Relaxed surfaces of CuSiAgMgS4 (I-4)

Miller indices refer to the conventional cell with roughly a = 5.4 Å, c = 11.0 Å. A slab's termination, or an adsorbate's site, needn't be the most stable one. Unless it was free, the lattice is the bulk crystal's, which may come from another functional.

A (110) slab (6 Ag, 6 Cu, 6 Mg, 24 S and 6 Si atoms), relaxed in r2SCAN with the first 24 atoms held:
48
Lattice="7.5817 0 0 0 11.1723 0 0 0 25.7725" pbc="T T F"
S 7.53 4.385 10.872
S 3.74 9.971 10.872
Ag 1.895 2.793 10.991
Mg 5.686 2.793 10.991
Mg 1.895 8.379 10.991
Ag 5.686 8.379 10.991
S 3.842 4.385 11.11
S 0.051 9.971 11.11
S 5.805 1.201 12.835
S 2.014 6.788 12.835
Si 0 0 12.886
Cu 3.791 0 12.886
S 1.777 1.201 12.938
Cu 0 5.586 12.886
Si 3.791 5.586 12.886
S 5.567 6.788 12.938
S 3.74 4.385 14.663
S 7.53 9.971 14.663
Mg 1.895 2.793 14.782
Ag 5.686 2.793 14.782
Ag 1.895 8.379 14.782
Mg 5.686 8.379 14.782
S 0.051 4.385 14.901
S 3.842 9.971 14.901
S 0.019 4.38 7.33
S 4.128 10.132 7.261
Ag 2.673 8.39 7.795
Mg 1.893 3.43 8.296
S 5.841 6.94 8.839
S 2.041 1.168 8.961
S 5.559 1.4 9.027
Si 7.432 5.58 9.027
Si 3.933 11.154 9.039
S 1.776 6.701 9.17
Cu 3.958 6.022 9.533
Cu 7.546 0.479 9.557
Cu 7.415 0.436 16.239
Cu 3.827 6.065 16.216
S 2.015 1.115 16.603
Si 7.44 5.568 16.734
S 5.814 6.986 16.745
Si 3.94 11.166 16.745
S 1.75 6.754 16.811
S 5.531 1.354 16.934
Mg 1.898 9.016 17.477
Ag 1.118 2.804 17.977
S 3.772 9.966 18.442
S 7.244 4.545 18.512

A (110) slab with CO added as an adsorbate (6 Ag, 1 C, 6 Cu, 6 Mg, 1 O, 24 S and 6 Si atoms), relaxed in r2SCAN with the first 28 atoms held:
50
Lattice="7.5817 0 0 0 11.1723 0 0 0 25.7725" pbc="T T F"
S 4.128 10.132 6.011
S 0.019 4.38 6.08
Ag 2.673 8.39 6.545
Mg 1.893 3.43 7.046
S 5.841 6.94 7.589
S 2.041 1.168 7.711
S 5.559 1.4 7.777
Si 7.432 5.58 7.777
Si 3.933 11.154 7.789
S 1.776 6.701 7.92
Cu 7.546 0.479 8.307
Cu 3.958 6.022 8.283
S 7.53 4.385 9.622
S 3.74 9.971 9.622
Ag 1.895 2.793 9.741
Mg 5.686 2.793 9.741
Mg 1.895 8.379 9.741
Ag 5.686 8.379 9.741
S 3.842 4.385 9.86
S 0.051 9.971 9.86
Si 0 0 11.636
Cu 3.791 0 11.636
S 5.805 1.201 11.585
Cu 0 5.586 11.636
Si 3.791 5.586 11.636
S 2.014 6.788 11.585
S 1.777 1.201 11.688
S 5.567 6.788 11.688
S 3.752 4.348 13.38
S 7.575 9.879 13.369
Mg 1.809 2.832 13.542
Ag 2.065 8.201 13.642
Mg 5.635 8.36 13.563
S 3.823 9.997 13.634
Ag 5.733 2.683 13.69
S 7.559 4.441 13.661
Cu 3.805 6.02 14.951
S 2.015 1.125 15.334
Cu 7.472 11.075 15.396
Si 7.396 5.562 15.522
S 5.771 6.982 15.541
Si 3.891 11.115 15.508
S 5.585 1.198 15.687
S 1.736 6.68 15.661
Mg 1.741 8.959 16.322
Ag 1.11 2.799 16.725
C 7.377 10.234 17.053
S 3.693 9.9 17.18
S 7.18 4.49 17.271
O 6.999 10.168 18.127

A (110) slab with CO added as an adsorbate (6 Ag, 1 C, 6 Cu, 6 Mg, 1 O, 24 S and 6 Si atoms), relaxed in r2SCAN with the first 28 atoms held:
50
Lattice="7.5817 0 0 0 11.1723 0 0 0 25.7725" pbc="T T F"
S 4.128 10.132 6.011
S 0.019 4.38 6.08
Ag 2.673 8.39 6.545
Mg 1.893 3.43 7.046
S 5.841 6.94 7.589
S 2.041 1.168 7.711
S 5.559 1.4 7.777
Si 7.432 5.58 7.777
Si 3.933 11.154 7.789
S 1.776 6.701 7.92
Cu 7.546 0.479 8.307
Cu 3.958 6.022 8.283
S 7.53 4.385 9.622
S 3.74 9.971 9.622
Ag 1.895 2.793 9.741
Mg 5.686 2.793 9.741
Mg 1.895 8.379 9.741
Ag 5.686 8.379 9.741
S 3.842 4.385 9.86
S 0.051 9.971 9.86
Si 0 0 11.636
Cu 3.791 0 11.636
S 5.805 1.201 11.585
Cu 0 5.586 11.636
Si 3.791 5.586 11.636
S 2.014 6.788 11.585
S 1.777 1.201 11.688
S 5.567 6.788 11.688
S 3.804 4.176 13.274
S 7.547 9.9 13.357
Mg 1.712 2.881 13.467
Ag 2.002 8.316 13.534
Mg 5.647 8.36 13.61
S 3.836 9.994 13.62
S 7.463 4.5 13.724
Ag 5.827 2.484 13.92
Cu 7.252 0.339 14.973
S 1.842 1.173 15.223
Cu 3.598 4.903 15.402
S 2.123 6.607 15.442
Si 0.167 5.698 15.543
Si 3.609 11.03 15.516
S 6.516 7.48 15.722
S 5.361 1.019 15.933
Mg 1.117 8.682 16.209
Ag 1.097 2.83 16.702
C 4.045 4.172 17.013
S 3.038 9.81 17.099
S 7.424 4.696 17.323
O 4.154 3.788 18.072

A (110) slab with CO added as an adsorbate (6 Ag, 1 C, 6 Cu, 6 Mg, 1 O, 24 S and 6 Si atoms), relaxed in r2SCAN with the first 28 atoms held:
50
Lattice="7.5817 0 0 0 11.1723 0 0 0 25.7725" pbc="T T F"
S 4.128 10.132 6.011
S 0.019 4.38 6.08
Ag 2.673 8.39 6.545
Mg 1.893 3.43 7.046
S 5.841 6.94 7.589
S 2.041 1.168 7.711
S 5.559 1.4 7.777
Si 7.432 5.58 7.777
Si 3.933 11.154 7.789
S 1.776 6.701 7.92
Cu 7.546 0.479 8.307
Cu 3.958 6.022 8.283
S 7.53 4.385 9.622
S 3.74 9.971 9.622
Ag 1.895 2.793 9.741
Mg 5.686 2.793 9.741
Mg 1.895 8.379 9.741
Ag 5.686 8.379 9.741
S 3.842 4.385 9.86
S 0.051 9.971 9.86
Si 0 0 11.636
Cu 3.791 0 11.636
S 5.805 1.201 11.585
Cu 0 5.586 11.636
Si 3.791 5.586 11.636
S 2.014 6.788 11.585
S 1.777 1.201 11.688
S 5.567 6.788 11.688
S 3.758 4.309 13.345
S 7.58 9.887 13.357
Ag 5.758 2.714 13.62
Mg 1.833 2.767 13.587
Mg 5.661 8.364 13.556
S 0.022 4.421 13.667
Ag 2.053 8.224 13.72
S 3.839 9.988 13.663
Cu 3.912 5.942 14.917
S 1.989 1.046 15.389
Cu 7.376 11.05 15.383
Si 7.429 5.505 15.533
S 5.825 6.95 15.532
Si 3.928 11.138 15.508
S 5.55 1.297 15.636
S 1.825 6.557 15.603
Ag 1.104 2.753 16.745
C 7.571 9.895 16.748
Mg 2.335 8.44 16.856
S 7.211 4.476 17.307
S 4.005 9.974 17.256
O 0.46 9.221 17.565

A (110) slab with CO added as an adsorbate (6 Ag, 1 C, 6 Cu, 6 Mg, 1 O, 24 S and 6 Si atoms), relaxed in r2SCAN with the first 28 atoms held:
50
Lattice="7.5817 0 0 0 11.1723 0 0 0 25.7725" pbc="T T F"
S 4.128 10.132 6.011
S 0.019 4.38 6.08
Ag 2.673 8.39 6.545
Mg 1.893 3.43 7.046
S 5.841 6.94 7.589
S 2.041 1.168 7.711
S 5.559 1.4 7.777
Si 7.432 5.58 7.777
Si 3.933 11.154 7.789
S 1.776 6.701 7.92
Cu 7.546 0.479 8.307
Cu 3.958 6.022 8.283
S 7.53 4.385 9.622
S 3.74 9.971 9.622
Ag 1.895 2.793 9.741
Mg 5.686 2.793 9.741
Mg 1.895 8.379 9.741
Ag 5.686 8.379 9.741
S 3.842 4.385 9.86
S 0.051 9.971 9.86
Si 0 0 11.636
Cu 3.791 0 11.636
S 5.805 1.201 11.585
Cu 0 5.586 11.636
Si 3.791 5.586 11.636
S 2.014 6.788 11.585
S 1.777 1.201 11.688
S 5.567 6.788 11.688
S 3.771 4.346 13.385
S 7.556 9.863 13.363
Mg 1.807 2.858 13.538
Ag 2.06 8.197 13.64
Mg 5.593 8.372 13.551
S 3.798 10.014 13.626
S 7.522 4.433 13.661
Ag 5.783 2.574 13.814
Cu 7.334 0.317 14.947
Cu 3.756 6.049 14.94
S 1.923 1.133 15.325
Si 7.38 5.583 15.515
S 5.743 7.002 15.53
Si 3.786 11.087 15.524
S 1.69 6.725 15.67
S 5.484 1.146 15.849
Mg 1.435 9.062 16.228
Ag 1.019 2.796 16.725
S 3.454 9.843 17.147
S 7.125 4.52 17.267
C 7.264 9.423 17.628
O 6.542 9.578 18.47

A (110) slab (6 Ag, 6 Cu, 6 Mg, 24 S and 6 Si atoms), relaxed in r2SCAN with the first 28 atoms held:
48
Lattice="7.5817 0 0 0 11.1723 0 0 0 25.7725" pbc="T T F"
S 4.128 10.132 6.011
S 0.019 4.38 6.08
Ag 2.673 8.39 6.545
Mg 1.893 3.43 7.046
S 5.841 6.94 7.589
S 2.041 1.168 7.711
S 5.559 1.4 7.777
Si 7.432 5.58 7.777
Si 3.933 11.154 7.789
S 1.776 6.701 7.92
Cu 7.546 0.479 8.307
Cu 3.958 6.022 8.283
S 7.53 4.385 9.622
S 3.74 9.971 9.622
Ag 1.895 2.793 9.741
Mg 5.686 2.793 9.741
Mg 1.895 8.379 9.741
Ag 5.686 8.379 9.741
S 3.842 4.385 9.86
S 0.051 9.971 9.86
Si 0 0 11.636
Cu 3.791 0 11.636
S 5.805 1.201 11.585
Cu 0 5.586 11.636
Si 3.791 5.586 11.636
S 2.014 6.788 11.585
S 1.777 1.201 11.688
S 5.567 6.788 11.688
S 3.768 4.359 13.394
S 7.565 9.854 13.365
Mg 1.801 2.879 13.527
Ag 2.116 8.188 13.608
Mg 5.586 8.37 13.557
S 3.804 10.034 13.636
S 7.519 4.453 13.664
Ag 5.791 2.587 13.827
Cu 3.705 6.077 14.949
Cu 7.357 0.306 14.952
S 1.935 1.163 15.315
Si 7.352 5.611 15.519
S 5.706 7.012 15.533
Si 3.798 11.114 15.536
S 1.646 6.788 15.682
S 5.509 1.15 15.858
Mg 1.447 9.173 16.08
Ag 1.002 2.802 16.727
S 3.411 9.876 17.151
S 7.114 4.532 17.261

A (110) slab (6 Ag, 6 Cu, 6 Mg, 24 S and 6 Si atoms), relaxed in HSE06+D4 with the first 28 atoms held:
48
Lattice="7.5817 0 0 0 11.1723 0 0 0 25.7725" pbc="T T F"
S 4.128 10.132 6.011
S 0.019 4.38 6.08
Ag 2.673 8.39 6.545
Mg 1.893 3.43 7.046
S 5.841 6.94 7.589
S 2.041 1.168 7.711
S 5.559 1.4 7.777
Si 7.432 5.58 7.777
Si 3.933 11.154 7.789
S 1.776 6.701 7.92
Cu 7.546 0.479 8.307
Cu 3.958 6.022 8.283
S 7.53 4.385 9.622
S 3.74 9.971 9.622
Ag 1.895 2.793 9.741
Mg 5.686 2.793 9.741
Mg 1.895 8.379 9.741
Ag 5.686 8.379 9.741
S 3.842 4.385 9.86
S 0.051 9.971 9.86
Si 0 0 11.636
Cu 3.791 0 11.636
S 5.805 1.201 11.585
Cu 0 5.586 11.636
Si 3.791 5.586 11.636
S 2.014 6.788 11.585
S 1.777 1.201 11.688
S 5.567 6.788 11.688
S 7.55 9.85 13.341
S 3.751 4.349 13.367
Mg 1.795 2.873 13.501
Ag 2.067 8.252 13.534
Mg 5.591 8.371 13.533
S 7.529 4.438 13.649
S 3.818 10.02 13.629
Ag 5.741 2.636 13.747
Cu 7.296 0.305 14.914
Cu 3.773 6.056 14.945
S 1.926 1.146 15.259
Si 7.394 5.618 15.469
S 5.774 7.031 15.499
Si 3.789 11.145 15.486
S 1.671 6.795 15.593
S 5.459 1.214 15.794
Mg 1.507 9.135 16.064
Ag 1.119 2.837 16.698
S 3.436 9.905 17.112
S 7.184 4.545 17.21

A (110) slab with CO added as an adsorbate (6 Ag, 1 C, 6 Cu, 6 Mg, 1 O, 24 S and 6 Si atoms), relaxed in HSE06+D4 with the first 28 atoms held:
50
Lattice="7.5817 0 0 0 11.1723 0 0 0 25.7725" pbc="T T F"
S 4.128 10.132 6.011
S 0.019 4.38 6.08
Ag 2.673 8.39 6.545
Mg 1.893 3.43 7.046
S 5.841 6.94 7.589
S 2.041 1.168 7.711
S 5.559 1.4 7.777
Si 7.432 5.58 7.777
Si 3.933 11.154 7.789
S 1.776 6.701 7.92
Cu 7.546 0.479 8.307
Cu 3.958 6.022 8.283
S 7.53 4.385 9.622
S 3.74 9.971 9.622
Ag 1.895 2.793 9.741
Mg 5.686 2.793 9.741
Mg 1.895 8.379 9.741
Ag 5.686 8.379 9.741
S 3.842 4.385 9.86
S 0.051 9.971 9.86
Si 0 0 11.636
Cu 3.791 0 11.636
S 5.805 1.201 11.585
Cu 0 5.586 11.636
Si 3.791 5.586 11.636
S 2.014 6.788 11.585
S 1.777 1.201 11.688
S 5.567 6.788 11.688
S 3.788 4.178 13.246
S 7.534 9.884 13.333
Mg 1.709 2.901 13.424
Ag 1.998 8.34 13.483
Mg 5.633 8.365 13.578
S 3.832 9.987 13.612
S 7.456 4.479 13.705
Ag 5.775 2.503 13.854
Cu 7.201 0.326 14.944
S 1.821 1.191 15.149
Cu 3.651 4.966 15.361
S 2.1 6.618 15.39
Si 0.163 5.694 15.49
Si 3.566 11.058 15.468
S 6.505 7.467 15.664
S 5.296 1.057 15.881
Mg 1.086 8.667 16.167
Ag 1.033 2.793 16.671
C 4.102 4.208 17.007
S 2.971 9.843 17.046
S 7.406 4.701 17.267
O 4.169 3.805 18.052

A (110) slab with CO added as an adsorbate (6 Ag, 1 C, 6 Cu, 6 Mg, 1 O, 24 S and 6 Si atoms), relaxed in HSE06+D4 with the first 28 atoms held:
50
Lattice="7.5817 0 0 0 11.1723 0 0 0 25.7725" pbc="T T F"
S 4.128 10.132 6.011
S 0.019 4.38 6.08
Ag 2.673 8.39 6.545
Mg 1.893 3.43 7.046
S 5.841 6.94 7.589
S 2.041 1.168 7.711
S 5.559 1.4 7.777
Si 7.432 5.58 7.777
Si 3.933 11.154 7.789
S 1.776 6.701 7.92
Cu 7.546 0.479 8.307
Cu 3.958 6.022 8.283
S 7.53 4.385 9.622
S 3.74 9.971 9.622
Ag 1.895 2.793 9.741
Mg 5.686 2.793 9.741
Mg 1.895 8.379 9.741
Ag 5.686 8.379 9.741
S 3.842 4.385 9.86
S 0.051 9.971 9.86
Si 0 0 11.636
Cu 3.791 0 11.636
S 5.805 1.201 11.585
Cu 0 5.586 11.636
Si 3.791 5.586 11.636
S 2.014 6.788 11.585
S 1.777 1.201 11.688
S 5.567 6.788 11.688
S 7.559 9.87 13.346
S 3.747 4.342 13.357
Mg 1.806 2.845 13.505
Ag 2.027 8.255 13.549
Mg 5.628 8.364 13.534
S 3.829 9.989 13.627
Ag 5.737 2.703 13.652
S 7.567 4.439 13.651
Cu 3.846 6.017 14.945
S 2 1.124 15.264
Cu 7.424 11.091 15.335
Si 7.436 5.599 15.477
S 5.822 7.016 15.505
Si 3.869 11.145 15.463
S 1.739 6.736 15.584
S 5.548 1.224 15.653
Mg 1.715 9.024 16.185
Ag 1.177 2.825 16.68
C 7.317 10.262 17.044
S 3.635 9.928 17.127
S 7.231 4.516 17.214
O 6.938 10.193 18.104
